Relaxed structures from a DFT study of interstitial H near the interface of amorphous SiO2 on amorphous InGaZnO4

They can include metastable forms and reference structures, such as a clean host or a free molecule. Learned potentials proposed many of the starting structures, and made any amorphous part.

A periodic cell (Ga40HIn40O300Si70Zn40, net moment 1 μB), relaxed in HSE06:
491
Lattice="11 11 0 -11 11 0 0 0 26.3236" pbc="T T T"
O -4.149 4.555 0.018
O 4.733 10.306 0.004
O 7.573 9.973 0.148
Si -1.544 10.065 0.074
Si 9.26 10.06 0.112
O -3.234 10.062 0.24
O -5.187 12.772 0.234
O -4.159 15.387 0.226
O -6.534 9.98 0.304
O -0.931 11.5 0.344
O 6.68 12.896 0.42
O -6.574 15.075 0.377
O 1.586 7.447 0.549
O 9.695 11.513 0.515
O 1.456 18.379 0.534
Zn 0.411 5.804 0.608
Zn 8.813 13.143 0.619
O 4.618 14.758 0.553
Zn 0.338 16.739 0.624
O 2.179 2.421 0.69
Ga 6.237 11.158 0.714
Zn -1.933 13.016 0.681
O 2.164 13.459 0.715
O -9.159 10.318 0.809
O 2.127 10.376 0.826
In -5.62 5.827 0.882
In 5.407 5.856 0.974
O -1.504 6.075 1.004
Ga -4.111 11.571 1.015
O 6.699 7.463 1.133
O -4.438 7.553 1.131
O -1.628 16.79 1.138
O -1.067 19.97 1.139
O -0.917 9.012 1.156
In -2.434 7.669 1.794
Zn 2.991 3.868 1.904
Ga 0.981 8.709 1.913
Zn 3.049 14.852 1.948
H -2.054 15.33 1.877
Ga 0.905 19.745 1.861
In -2.353 18.523 1.95
O -1.963 3.226 2.2
O 1.051 4.707 2.178
In -9.152 11.976 2.169
In 1.9 11.966 2.187
O -1.854 14.411 2.216
O 1.106 15.751 2.216
Zn -6.449 9.494 2.328
O 6.056 10.766 2.479
O -4.892 10.868 2.496
O 4.363 5.432 2.726
O 4.341 16.419 2.661
O -8.334 8.453 2.793
Zn 4.641 9.374 2.757
Ga -0.319 3.606 2.869
O 2.783 8.464 2.853
Ga -0.118 14.623 3.007
O 0.062 7.481 3.106
O 0.78 10.236 3.141
O -4.98 13.881 3.143
O -0.1 18.463 3.057
O -7.518 10.946 3.23
O 0.294 12.898 3.165
O 5.975 13.825 3.202
O 0.701 21.222 3.183
O 0.44 2.004 3.304
O 3.525 10.945 3.358
O 3.022 13.533 3.436
O -7.858 13.555 3.402
Zn -3.162 13.472 3.509
Zn 7.854 13.51 3.508
O -2.795 8.583 3.605
O 8.182 8.553 3.692
Zn 3.73 18.064 3.701
Zn 3.695 6.993 3.793
Ga -5.404 15.537 3.816
Ga 5.556 15.516 3.782
O -3.984 5.616 3.906
Zn 0.842 5.884 3.889
Zn -3.619 10.289 3.888
Zn 7.437 10.309 3.852
In -5.985 12.211 3.931
O -3.907 16.617 3.935
Zn 0.854 16.994 3.932
In 5.06 12.177 4.031
O -5.829 8.324 4.146
Ga -8.724 9.826 4.102
Ga 2.268 9.835 4.165
O -2.422 11.853 4.219
O 5.175 8.211 4.308
O 8.571 11.845 4.261
O -0.632 4.532 4.497
O -0.564 15.532 4.562
In -0.336 0.62 4.665
In -1.026 8.149 4.741
In -0.351 11.594 4.675
Zn -4.168 7.433 4.763
In -1.009 19.214 4.787
Zn 6.882 7.405 4.897
O 2.492 17.19 4.923
O 2.429 6.147 4.96
Ga -8.428 13.233 5.135
Ga 2.591 13.203 5.202
O 6.192 10.879 5.277
O -4.83 10.96 5.276
In -2.585 4.981 5.37
O -9.226 11.582 5.365
O 1.733 11.58 5.402
In -2.547 15.95 5.426
O -6.199 15.622 5.474
O 4.775 15.559 5.45
O -3.669 14.176 5.558
O 7.328 14.18 5.584
O -8.33 9.04 5.681
O 2.633 9.02 5.728
O -0.448 9.818 5.718
O -2.432 6.995 5.784
O -6.719 12.915 5.848
O -0.432 20.864 5.778
Zn -5.944 9.338 5.9
O 4.279 12.867 5.901
O -2.341 17.964 5.854
Zn 5.089 9.316 6.001
O 0.185 7.019 6.119
O 0.247 18.038 6.086
O 1.885 3.576 6.242
O -0.863 1.875 6.312
Zn -0.116 3.677 6.323
Ga 3.171 4.989 6.3
O -0.884 12.872 6.301
O 1.903 14.582 6.256
Ga 3.178 16.002 6.273
In -3.077 12.254 6.35
In 7.963 12.268 6.369
Zn -0.087 14.653 6.424
Ga 1.889 7.528 6.527
Ga 1.951 18.557 6.513
Ga -5.338 14.543 6.741
Ga 5.669 14.533 6.744
O -4.791 7.972 6.932
O 6.276 7.952 6.979
In -9 10.511 7.217
O -1.546 4.814 7.277
In 2.011 10.492 7.259
O -1.515 15.803 7.312
O -2.813 10.516 7.432
O 3.038 17.393 7.449
O 2.993 6.386 7.464
Ga -0.971 6.638 7.527
O -6.733 10.173 7.523
O 8.186 10.543 7.497
Ga -0.952 17.659 7.488
Zn -0.952 9.817 7.593
O 4.263 10.155 7.573
Ga -6.486 11.991 7.573
O 6.15 12.847 7.597
O -4.864 12.865 7.593
O -4.399 4.925 7.674
Ga 4.524 11.976 7.663
O -4.37 15.918 7.668
Zn -0.944 20.857 7.65
Ga -3.48 8.855 7.854
Ga 7.556 8.867 7.915
O -6.99 14.904 7.896
O 4.021 14.896 7.905
O -8.236 12.283 8.121
O 1.593 8.632 8.193
O 2.756 12.275 8.161
O 1.629 19.643 8.164
Zn -0.613 1.679 8.341
O -1.795 8.128 8.254
Zn -0.644 12.648 8.342
O -1.751 19.143 8.276
Ga 2.407 3.027 8.446
Zn -5.319 6.646 8.358
Zn 5.739 6.638 8.416
O 0.319 10.986 8.44
O -2.512 13.233 8.443
O 8.505 13.247 8.44
O -10.649 11.009 8.464
Ga 2.418 14.035 8.461
Ga -3.022 4.046 8.596
Ga -3.023 15.031 8.62
O 0.577 3.279 8.733
O 0.572 14.274 8.71
O 0.369 6.181 8.807
O 0.389 17.18 8.773
In 2.306 6.98 9.411
Ga -4.207 12.494 9.399
Ga 6.831 12.493 9.393
In 2.306 17.989 9.4
O 4.369 7.645 9.508
O -6.636 7.657 9.503
O -4.157 9.139 9.564
O 6.859 9.117 9.615
Ga -0.203 15.7 9.646
Ga -0.205 4.689 9.668
In -6.252 9.644 9.651
In 4.764 9.626 9.725
O -5.974 11.731 9.657
O 5.044 11.723 9.667
Zn -6.174 15.09 9.829
Zn 4.848 15.107 9.826
O -2.039 4.896 9.925
O -4.376 14.315 9.928
O 6.64 14.311 9.923
O -2.036 15.891 9.938
Zn 0.926 9.645 9.988
Zn 0.955 20.671 9.995
O -7.878 14.017 10.243
O 3.127 14.026 10.255
O -4.702 6.132 10.429
O -4.688 17.141 10.434
O 3.507 5.56 10.573
O 3.503 16.574 10.565
O -8.124 10.132 10.735
O 2.871 10.133 10.747
O -0.7 10.347 10.838
O 10.317 10.352 10.847
O -3.336 11.729 10.824
O 7.678 11.726 10.829
In -2.662 9.693 10.872
In 8.361 9.694 10.908
In -7.817 12.125 11.009
In 3.17 12.129 11.01
O 1.399 8.002 11.101
O 1.401 19.005 11.096
Ga -3.062 5.837 11.212
Ga -3.051 16.841 11.224
O 0.545 4.968 11.333
Ga -6.208 6.747 11.315
Ga 4.793 6.735 11.323
O 0.546 15.972 11.315
O -1.214 2.507 11.441
O -1.218 13.5 11.434
Zn 2.378 4.279 11.525
Zn 2.387 15.3 11.527
O -2.01 7.264 11.669
O -2.005 18.272 11.68
Ga -0.403 11.888 11.843
In -3.246 13.656 11.808
In 7.755 13.658 11.808
Ga -0.397 0.896 11.85
O 1.304 1.579 11.992
O 1.295 12.575 11.988
O -6.252 8.475 12.091
O 4.756 8.484 12.072
In 0.138 6.902 12.349
O 5.739 13.498 12.347
O -5.261 13.485 12.351
In 0.147 17.906 12.351
Zn -0.425 3.837 12.628
O -3.384 4.632 12.572
Zn -0.417 14.832 12.61
O -3.392 15.629 12.571
In -8.289 8.91 12.743
In 2.703 8.911 12.737
O -3.434 9.478 12.781
O 7.579 9.481 12.813
O 4.582 5.707 13.077
O -7.369 12.129 13.077
O 3.629 12.149 13.074
O 4.583 16.706 13.075
O 2.203 6.852 13.38
O -1.059 11.034 13.406
O 9.947 11.036 13.412
O 2.205 17.856 13.391
O 2.477 4.163 13.457
Zn -2.487 7.905 13.52
Ga -5.241 9.194 13.544
Ga 5.762 9.198 13.538
Si -5.858 12.535 13.55
Si 5.143 12.548 13.544
O 2.471 15.174 13.459
Zn -2.478 18.901 13.539
O -0.748 16.49 13.647
O -0.748 5.495 13.659
O -0.595 8.376 13.692
O -5.053 11.126 13.687
O 5.942 11.133 13.667
Zn -3.075 11.194 13.708
Zn 7.923 11.197 13.739
O -0.585 19.378 13.703
O -9.618 10.121 13.767
O 1.374 10.116 13.768
Si 3.131 5.619 13.894
In -5.022 15.226 13.892
In 5.988 15.239 13.897
Si 3.139 16.623 13.902
In 1.924 2.052 13.998
O -2.755 13.087 13.992
In 1.924 13.066 13.992
O 8.246 13.087 13.996
Si -0.162 9.864 14.148
O -0.125 13.677 14.144
O -0.126 2.678 14.153
Si -0.153 20.869 14.153
O -4.3 7.804 14.441
O 6.682 7.781 14.423
O -6.902 9.219 14.545
O 4.092 9.224 14.524
O -5.854 13.546 14.778
O 5.16 13.554 14.779
Si -1.522 2.536 14.973
Si -1.519 13.532 14.967
Si -1.234 5.439 15.198
Si -1.227 16.438 15.188
O -2.321 6.637 15.436
O -2.327 17.63 15.42
O -1.912 4.012 15.525
O -4.635 5.338 15.521
O 3.416 5.648 15.484
O -1.896 15.01 15.526
O -4.633 16.316 15.517
O 3.443 16.647 15.489
Si -3.964 6.751 15.647
Si -3.973 17.735 15.631
O -0.663 10.005 15.698
O -0.646 21.017 15.707
O -8.894 12.979 15.968
O 2.149 13.013 15.957
O 0.042 5.645 16.146
Si -6.927 9.69 16.11
Si 4.067 9.697 16.089
O 0.054 16.666 16.128
O -1.281 1.535 16.212
O -1.276 12.525 16.201
O -5.617 10.608 16.32
O 5.383 10.609 16.287
O -8.25 10.496 16.541
O 2.757 10.518 16.526
O -3.107 10.766 16.539
O 7.893 10.764 16.508
Si -1.499 10.993 16.661
Si 9.501 10.999 16.661
Si 3.59 5.121 17.009
O -6.618 14.739 17.043
Si 3.622 16.135 17.021
O -4.311 7.405 17.08
O 6.671 7.392 17.058
O -6.744 8.461 17.126
O 4.242 8.459 17.096
Si 2.489 12.012 17.138
O 4.414 14.752 17.078
Si -8.534 11.986 17.151
Si -4.494 11.197 17.294
Si 6.505 11.19 17.269
O -4.693 12.797 17.422
O 6.32 12.789 17.423
O 2.099 4.957 17.638
Si 0.575 5.489 17.647
O 2.121 15.98 17.631
Si 0.593 16.497 17.626
Si -5.701 7.509 17.905
Si 5.273 7.493 17.873
Si -6.055 13.536 17.931
O 4.462 6.109 17.955
O -7.221 12.423 18.01
O 3.797 12.43 18.016
Si 4.971 13.537 17.953
O 4.49 17.12 17.977
O -1.034 10.74 18.175
O 9.934 10.754 18.186
O -9.733 11.93 18.232
O 1.275 11.968 18.2
O 0.533 6.978 18.285
O 0.528 17.971 18.295
O -0.398 4.517 18.508
O -0.375 15.502 18.463
O 6.421 10.536 18.746
O -4.562 10.567 18.786
Si -0.06 11.709 19.034
Si -0.079 0.699 19.059
O -0.927 2.054 19.312
O 5.729 8.069 19.325
O -0.937 13.047 19.277
O -5.237 8.099 19.354
O -5.692 14.12 19.399
O 5.354 14.099 19.43
O 2.56 8.07 19.621
O 2.558 19.065 19.617
Si 1.103 7.371 19.727
Si -0.643 14.553 19.738
Si 1.111 18.349 19.736
Si -0.666 3.564 19.785
Si -5.168 9.626 19.944
Si 5.828 9.592 19.905
O -6.716 9.935 20.322
O 4.298 9.923 20.34
O 0.321 11.042 20.442
O 3.129 15.032 20.446
O 3.087 4.061 20.465
O 0.119 8.412 20.472
O -10.732 11.007 20.466
O 0.126 19.371 20.505
O 1.255 6.028 20.598
O 1.291 16.995 20.59
O 0.638 3.502 20.724
O -1.895 4.111 20.71
O 0.667 14.464 20.668
Si 4.706 14.848 20.685
Si -6.334 14.857 20.66
O -1.851 15.126 20.673
O 5.263 5.35 20.875
Si -7.709 8.792 20.869
Si 3.291 8.787 20.88
O 5.284 16.348 20.908
Si 1.73 4.59 21.129
Si 1.759 15.544 21.093
Si 0.58 9.723 21.314
O -4.369 9.849 21.326
O 6.683 9.769 21.254
Si 0.579 20.695 21.334
O -6.984 7.632 21.747
O -8.856 9.543 21.719
O 2.137 9.536 21.729
O 4.013 7.625 21.762
O -6.08 13.972 21.983
O 4.948 13.984 22.028
Si -6.019 6.39 22.106
Si 4.977 6.372 22.09
Si -2.202 14.954 22.237
Si -2.206 3.972 22.293
O -3.487 14.016 22.413
O 6.429 6.94 22.47
O -4.586 6.971 22.515
O 7.523 14.017 22.527
O 1.866 4.749 22.722
O -0.249 9.839 22.669
O 1.874 15.643 22.691
O -0.207 20.78 22.718
O -2.16 8.032 22.844
Si 6.732 10.352 22.778
Si -4.311 10.416 22.862
O 6.058 11.817 22.899
O -2.147 19.011 22.897
O -0.881 3.428 23.037
O -2.518 5.407 23.034
O -4.947 11.896 23.019
Si 6.097 13.417 23.003
Si -4.913 13.498 22.984
O -0.92 14.386 23.039
O -2.504 16.38 22.991
O 8.315 10.591 23.067
O -2.722 10.594 23.169
Si -3.185 17.84 23.239
O 4.33 5.505 23.321
Si -3.195 6.883 23.286
O 4.306 16.533 23.332
Si -1.609 9.458 23.402
Si 9.4 9.46 23.413
O 6.097 9.341 23.84
Si 2.912 4.953 23.919
O -4.991 9.418 23.911
Si 2.881 15.977 23.89
O -5.162 14.2 24.423
O 5.78 13.89 24.522
Si -0.477 3.419 24.608
Si -0.509 14.412 24.603
O 2.935 3.489 24.655
O 0.691 13.373 24.848
O 2.966 14.6 24.752
O 2.26 17.202 24.754
O 0.653 2.292 24.861
O 2.421 6.199 24.854
O -3.423 6.94 24.89
O -3.468 17.827 24.852
O -1.262 9.37 24.969
O -1.341 20.446 24.994
O -8.361 8.947 25.065
O 2.804 9.02 25.069
O 2.899 11.85 25.095
O -0.134 4.9 25.211
O -8.146 11.729 25.155
O -0.267 15.92 25.206
Si 2.189 2.224 25.398
O -1.914 3.169 25.355
Si 2.211 13.312 25.421
O -1.904 14.075 25.413
In -2.323 5.276 25.65
In 6.178 8.453 25.64
Si 2.774 7.519 25.734
In -2.443 16.164 25.656
Si 2.648 18.447 25.713
In -4.964 8.664 25.76
Si 3.126 10.419 25.875
Si -8.019 10.287 25.953
Si -5.297 14.279 26.041
Si 5.928 14.216 26.096
O -6.795 7.188 26.163
O 4.34 7.328 26.209

A periodic cell (Ga40HIn40O300Si70Zn40, charge -1), relaxed in HSE06:
491
Lattice="11 11 0 -11 11 0 0 0 26.3236" pbc="T T T"
O -4.152 4.557 0.038
Si -1.528 10.051 0.017
O 7.569 9.972 0.15
Si 9.255 10.066 0.119
O -3.216 10.081 0.227
O -0.847 11.468 0.154
O -5.31 12.726 0.24
O -6.586 9.968 0.274
O -4.185 15.336 0.253
O 6.671 12.896 0.419
O -6.608 15.085 0.362
O 1.59 7.441 0.549
O 9.688 11.524 0.508
O 4.607 14.763 0.544
O 1.437 18.38 0.534
Zn 0.403 5.811 0.607
Zn -1.965 12.905 0.602
Zn 8.804 13.151 0.604
Zn 0.336 16.732 0.61
O 2.138 2.412 0.66
Ga 6.232 11.155 0.713
O 2.159 13.444 0.707
O -9.194 10.309 0.791
O 2.142 10.357 0.829
In -5.624 5.851 0.865
In 5.417 5.833 0.993
O -1.505 6.089 1.016
O 6.69 7.461 1.141
O -4.429 7.567 1.104
O -0.903 9.031 1.141
Ga -4.045 11.68 1.065
O -1.625 16.843 1.1
O -1.078 19.986 1.156
In -2.429 7.709 1.774
H -1.924 15.436 1.834
Zn 2.993 3.864 1.87
Ga 0.984 8.719 1.901
Zn 3.053 14.857 1.935
Ga 0.893 19.746 1.859
In -2.367 18.537 1.959
In -9.161 11.973 2.145
O -1.947 3.217 2.192
O 1.057 4.712 2.167
In 1.901 11.957 2.183
O -1.719 14.513 2.159
O 1.151 15.77 2.211
Zn -6.482 9.523 2.289
O -4.922 10.828 2.463
O 6.049 10.765 2.479
O 4.356 16.431 2.654
O 4.411 5.404 2.756
O -8.341 8.46 2.793
Zn 4.638 9.368 2.769
Ga -0.31 3.612 2.866
O 2.792 8.454 2.86
Zn -3.093 13.188 2.883
Ga -0.068 14.629 3.005
O 0.066 7.491 3.098
O 0.781 10.236 3.131
O -0.102 18.466 3.062
O -7.543 10.955 3.218
O 0.32 12.898 3.182
O 5.981 13.831 3.198
O -4.883 13.859 3.213
O 0.687 21.229 3.178
O 0.47 2.023 3.332
O -7.848 13.551 3.338
O 3.521 10.945 3.365
O 3.038 13.539 3.432
Zn 7.858 13.517 3.5
O -2.795 8.599 3.6
O 8.179 8.555 3.708
Zn 3.736 18.072 3.692
Zn 3.726 6.972 3.791
Ga 5.562 15.524 3.774
O -3.974 5.615 3.902
Zn 0.852 5.896 3.875
Zn -3.642 10.305 3.88
Zn 7.431 10.308 3.853
In -5.974 12.214 3.88
Ga -5.341 15.502 3.856
O -3.875 16.627 3.926
Zn 0.876 17.007 3.922
In 5.055 12.186 4.024
Ga -8.735 9.836 4.101
O -5.826 8.31 4.16
Ga 2.258 9.83 4.162
O 8.569 11.849 4.249
O -2.45 11.884 4.215
O 5.188 8.211 4.317
O -0.635 4.548 4.485
O -0.497 15.532 4.581
In -0.345 0.616 4.659
Zn -4.161 7.436 4.747
In -1.025 8.161 4.729
In -0.381 11.616 4.679
In -1.012 19.205 4.795
Zn 6.89 7.382 4.921
O 2.504 17.2 4.928
O 2.43 6.166 4.957
Ga -8.472 13.238 5.054
Ga 2.586 13.205 5.193
O 6.197 10.896 5.278
O -4.862 10.971 5.279
In -2.578 4.991 5.366
O -9.244 11.577 5.356
O 1.719 11.593 5.402
O 4.782 15.563 5.446
In -2.494 15.893 5.351
O -6.188 15.652 5.497
O 7.333 14.189 5.585
O -8.34 9.049 5.684
O 2.635 9.032 5.733
O -0.418 9.824 5.702
O -2.429 7.005 5.778
O -6.764 12.911 5.757
O -3.733 14.276 5.766
O -2.323 17.919 5.848
O -0.453 20.866 5.78
Zn -5.948 9.322 5.891
O 4.273 12.866 5.896
Zn 5.092 9.322 5.996
O 0.183 7.034 6.118
O 0.25 18.047 6.094
O 1.869 3.583 6.166
O -0.872 1.884 6.303
Zn -0.112 3.685 6.304
Ga 3.158 4.981 6.289
In -3.13 12.314 6.298
O -0.906 12.895 6.3
O 1.919 14.581 6.274
Ga 3.188 16.009 6.272
In 7.957 12.271 6.358
Ga 1.892 7.532 6.514
Zn -0.076 14.657 6.457
Ga 1.952 18.56 6.516
Ga 5.678 14.545 6.742
Ga -5.319 14.628 6.814
O -4.79 7.973 6.934
O 6.284 7.968 6.976
In -9.016 10.516 7.215
In 1.995 10.504 7.25
O -1.539 4.826 7.277
O -1.538 15.798 7.324
O -2.819 10.542 7.357
Ga -6.514 11.992 7.383
O 2.97 6.38 7.463
Ga -0.974 6.66 7.524
O -6.721 10.18 7.518
O 8.185 10.565 7.516
O 3.031 17.392 7.456
Ga -0.977 17.651 7.472
Zn -0.967 9.851 7.56
O 4.27 10.161 7.57
Ga 4.522 11.983 7.649
O -4.945 12.868 7.645
O 6.149 12.855 7.593
O -4.391 4.935 7.676
Zn -0.945 20.861 7.656
Ga -3.481 8.89 7.822
O -4.44 15.977 7.827
Ga 7.556 8.885 7.912
O -7.027 14.911 7.889
O 4.029 14.895 7.902
O -8.206 12.273 8.101
O -1.797 8.158 8.239
O 1.6 8.646 8.2
O 2.757 12.273 8.166
O 1.636 19.654 8.173
Zn -0.616 1.691 8.326
Zn -0.695 12.651 8.331
O -1.758 19.149 8.265
Zn -5.291 6.668 8.374
O 0.302 11.003 8.432
O -2.555 13.236 8.449
O 8.506 13.256 8.44
Ga 2.41 14.036 8.437
Ga 2.422 3.001 8.48
Zn 5.743 6.686 8.462
O -10.653 11.022 8.465
Ga -3.014 4.054 8.589
Ga -3.025 15.04 8.622
O 0.593 3.283 8.722
O 0.561 14.278 8.696
O 0.356 6.203 8.819
O 0.376 17.187 8.769
In 2.308 6.982 9.406
Ga -4.271 12.494 9.429
Ga 6.832 12.501 9.385
In 2.302 17.987 9.4
O -6.637 7.669 9.509
O 4.363 7.658 9.524
O -4.152 9.163 9.534
O 6.853 9.122 9.613
In -6.262 9.658 9.642
Ga -0.209 15.704 9.64
Ga -0.195 4.692 9.659
In 4.755 9.64 9.71
O 5.045 11.734 9.666
O -5.974 11.696 9.83
Zn -6.169 15.116 9.817
Zn 4.842 15.101 9.811
O -2.03 4.882 9.931
O 6.639 14.318 9.922
Zn 0.922 9.638 9.968
O -4.391 14.314 9.965
O -2.039 15.88 9.961
Zn 0.965 20.673 10
O 3.116 14.031 10.24
O -7.867 14.009 10.26
O -4.684 6.156 10.425
O -4.679 17.182 10.495
O 3.515 5.565 10.581
O 3.516 16.573 10.561
O 2.87 10.137 10.744
In -2.665 9.714 10.839
O -8.152 10.123 10.764
O -0.693 10.34 10.836
O -3.313 11.745 10.825
O 7.68 11.731 10.823
In 8.361 9.7 10.898
O 10.322 10.347 10.851
In -7.766 12.114 11.046
In 3.168 12.135 10.995
O 1.406 8.002 11.105
O 1.398 18.99 11.095
Ga -3.051 5.835 11.209
Ga -3.043 16.843 11.246
O 0.556 4.96 11.328
Ga -6.201 6.753 11.308
O 0.55 15.97 11.31
O -1.201 2.496 11.446
Ga 4.79 6.739 11.356
O -1.206 13.499 11.437
Zn 2.39 4.275 11.53
Zn 2.391 15.304 11.519
O -1.988 7.248 11.669
O -1.989 18.273 11.687
Ga -0.398 11.884 11.833
In -3.238 13.672 11.797
In 7.766 13.662 11.796
Ga -0.376 0.889 11.854
O 1.324 1.573 12.007
O 1.3 12.569 11.989
O -6.248 8.469 12.1
O 4.747 8.489 12.093
In 0.143 6.895 12.343
O 5.754 13.496 12.349
O -5.244 13.49 12.397
In 0.147 17.901 12.35
Zn -0.407 3.828 12.626
O -3.38 4.631 12.568
Zn -0.404 14.826 12.61
O -3.375 15.631 12.595
In -8.289 8.909 12.732
In 2.7 8.914 12.733
O -3.434 9.474 12.75
O 7.576 9.484 12.804
O 4.583 5.703 13.095
O -7.353 12.127 13.121
O 3.638 12.15 13.063
O 4.589 16.703 13.072
O 2.205 6.85 13.387
O -1.049 11.03 13.4
O 9.955 11.03 13.415
O 2.211 17.853 13.392
O 2.479 4.161 13.467
Zn -2.478 7.915 13.499
Ga -5.232 9.193 13.54
Ga 5.761 9.202 13.546
Si 5.149 12.549 13.542
O 2.477 15.171 13.453
Zn -2.474 18.91 13.536
Si -5.84 12.531 13.588
O -0.739 16.482 13.648
O -0.741 5.485 13.656
O -0.587 8.372 13.69
O -5.035 11.119 13.706
O 5.946 11.134 13.678
Zn -3.063 11.197 13.661
Zn 7.929 11.201 13.718
O -0.581 19.371 13.712
O -9.613 10.11 13.78
O 1.381 10.116 13.779
Si 3.131 5.617 13.906
In -5.011 15.217 13.905
In 5.992 15.239 13.89
Si 3.144 16.62 13.897
In 1.931 2.05 14.011
O -2.742 13.081 13.989
In 1.932 13.061 13.987
O 8.252 13.086 13.994
Si -0.157 9.861 14.147
O -0.119 2.673 14.16
O -0.114 13.675 14.151
Si -0.149 20.862 14.159
O -4.272 7.814 14.442
O 6.695 7.792 14.432
O -6.89 9.214 14.547
O 4.094 9.225 14.537
O -5.832 13.538 14.821
O 5.158 13.557 14.775
Si -1.518 2.53 14.973
Si -1.512 13.525 14.966
Si -1.223 5.432 15.196
Si -1.223 16.43 15.187
O -2.305 6.63 15.447
O -2.321 17.622 15.424
O -1.905 4.007 15.528
O -4.627 5.344 15.511
O 3.413 5.647 15.496
O -1.893 15.003 15.528
O -4.638 16.325 15.523
O 3.447 16.64 15.486
Si -3.946 6.752 15.644
Si -3.965 17.737 15.635
O -0.666 9.999 15.695
O -0.65 21.009 15.711
O -8.902 12.977 15.985
O 2.161 13.003 15.953
O 0.061 5.631 16.136
Si -6.918 9.688 16.109
Si 4.069 9.695 16.1
O 0.06 16.657 16.125
O -1.283 1.527 16.214
O -1.272 12.519 16.204
O -5.613 10.611 16.326
O 5.381 10.614 16.3
O -8.243 10.491 16.537
O 2.756 10.509 16.544
O 7.891 10.757 16.523
O -3.103 10.759 16.561
Si -1.496 10.986 16.663
Si 9.499 10.992 16.664
Si 3.597 5.121 17.019
Si 3.626 16.133 17.018
O -4.303 7.402 17.078
O 6.683 7.395 17.065
O -6.735 8.46 17.128
O 4.252 8.459 17.107
Si 2.493 12.009 17.141
O -6.614 14.737 17.057
O 4.419 14.749 17.08
Si -8.528 11.976 17.156
Si -4.491 11.194 17.304
Si 6.505 11.19 17.279
O -4.686 12.794 17.438
O 6.325 12.79 17.431
Si 0.582 5.483 17.641
O 2.126 15.98 17.632
Si 0.594 16.487 17.624
O 2.108 4.959 17.652
Si -5.693 7.506 17.903
Si 5.285 7.492 17.88
Si -6.051 13.53 17.939
O 4.474 6.108 17.962
O -7.216 12.416 18.013
O 3.8 12.429 18.02
Si 4.973 13.536 17.959
O 4.496 17.117 17.973
O -1.018 10.728 18.173
O 9.938 10.739 18.185
O -9.72 11.902 18.245
O 1.279 11.979 18.204
O 0.528 6.974 18.275
O 0.516 17.959 18.296
O -0.393 4.507 18.494
O -0.372 15.485 18.456
O 6.418 10.539 18.758
O -4.57 10.561 18.793
Si -0.054 11.703 19.035
Si -0.075 0.681 19.059
O -0.915 2.041 19.294
O 5.74 8.067 19.332
O -0.942 13.034 19.277
O -5.234 8.09 19.355
O -5.696 14.109 19.412
O 5.351 14.097 19.436
O 2.557 8.06 19.616
O 2.544 19.058 19.613
Si 1.097 7.366 19.718
Si -0.646 14.541 19.734
Si 1.1 18.338 19.737
Si -0.663 3.551 19.768
Si -5.173 9.616 19.948
Si 5.827 9.59 19.915
O -6.723 9.919 20.323
O 4.293 9.912 20.342
O 0.33 11.037 20.443
O 3.086 4.065 20.472
O 0.114 8.41 20.457
O -10.745 10.995 20.473
O 3.123 15.027 20.451
O 0.113 19.359 20.506
O 1.243 6.023 20.588
O 1.281 16.985 20.59
O 0.637 3.497 20.714
O -1.906 4.083 20.678
O 0.663 14.454 20.663
Si -6.336 14.849 20.672
Si 4.7 14.84 20.694
O -1.858 15.116 20.659
O 5.27 5.339 20.88
Si -7.721 8.78 20.867
Si 3.287 8.774 20.878
O 5.279 16.338 20.918
Si 1.723 4.589 21.127
Si 1.751 15.536 21.097
Si 0.576 9.713 21.312
O -4.374 9.844 21.326
O 6.676 9.771 21.265
Si 0.567 20.682 21.338
O -7.007 7.614 21.742
O -8.867 9.533 21.717
O 2.133 9.519 21.729
O 4.007 7.61 21.757
O -6.088 13.964 21.994
O 4.938 13.969 22.033
Si -6.034 6.381 22.114
Si 4.974 6.361 22.093
Si -2.207 14.95 22.227
Si -2.223 3.958 22.26
O -3.497 14.019 22.407
O 6.419 6.937 22.48
O -4.612 6.977 22.523
O 7.516 13.989 22.5
O 1.85 4.755 22.719
O -0.256 9.819 22.664
O 1.863 15.636 22.694
O -0.218 20.765 22.722
O -2.18 8.014 22.78
Si 6.727 10.346 22.793
Si -4.308 10.411 22.863
O 6.045 11.808 22.922
O -2.163 19.006 22.92
O -0.897 3.432 23.017
O -2.546 5.397 22.961
O -4.938 11.893 23.016
Si 6.093 13.409 23.006
Si -4.915 13.494 22.994
O -0.92 14.384 23.019
O -2.506 16.38 22.967
O 8.31 10.587 23.078
O -2.717 10.575 23.166
O 4.319 5.491 23.315
Si -3.202 6.866 23.259
O 4.291 16.522 23.335
Si -3.194 17.824 23.251
Si -1.621 9.417 23.382
Si 9.392 9.453 23.427
O 6.098 9.327 23.849
Si 2.902 4.941 23.917
O -4.995 9.414 23.907
Si 2.87 15.961 23.897
O -5.163 14.189 24.434
O 5.793 13.905 24.521
Si -0.501 3.427 24.589
O 2.919 3.469 24.634
Si -0.517 14.398 24.589
O 2.97 14.579 24.744
O 0.624 2.293 24.83
O 0.696 13.371 24.817
O 2.246 17.179 24.768
O 2.417 6.184 24.856
O -3.393 6.915 24.863
O -1.297 9.258 24.945
O -3.485 17.787 24.86
O -8.406 8.928 25.042
O -1.339 20.446 25.005
O 2.812 9.003 25.065
O -8.2 11.709 25.12
O 2.894 11.833 25.089
O -0.151 4.903 25.202
O -0.282 15.9 25.206
O -1.937 3.179 25.337
Si 2.157 2.209 25.372
Si 2.203 13.296 25.413
O -1.915 14.047 25.38
In 6.173 8.436 25.649
In -2.327 5.286 25.667
Si 2.779 7.503 25.737
In -2.469 16.111 25.676
Si 2.631 18.438 25.715
In -4.934 8.763 25.793
Si -8.063 10.272 25.924
Si 3.128 10.405 25.87
Si -5.341 14.235 26.056
Si 5.923 14.223 26.1
O -6.822 7.193 26.176
O 4.342 7.307 26.214
O 4.737 10.299 26.317
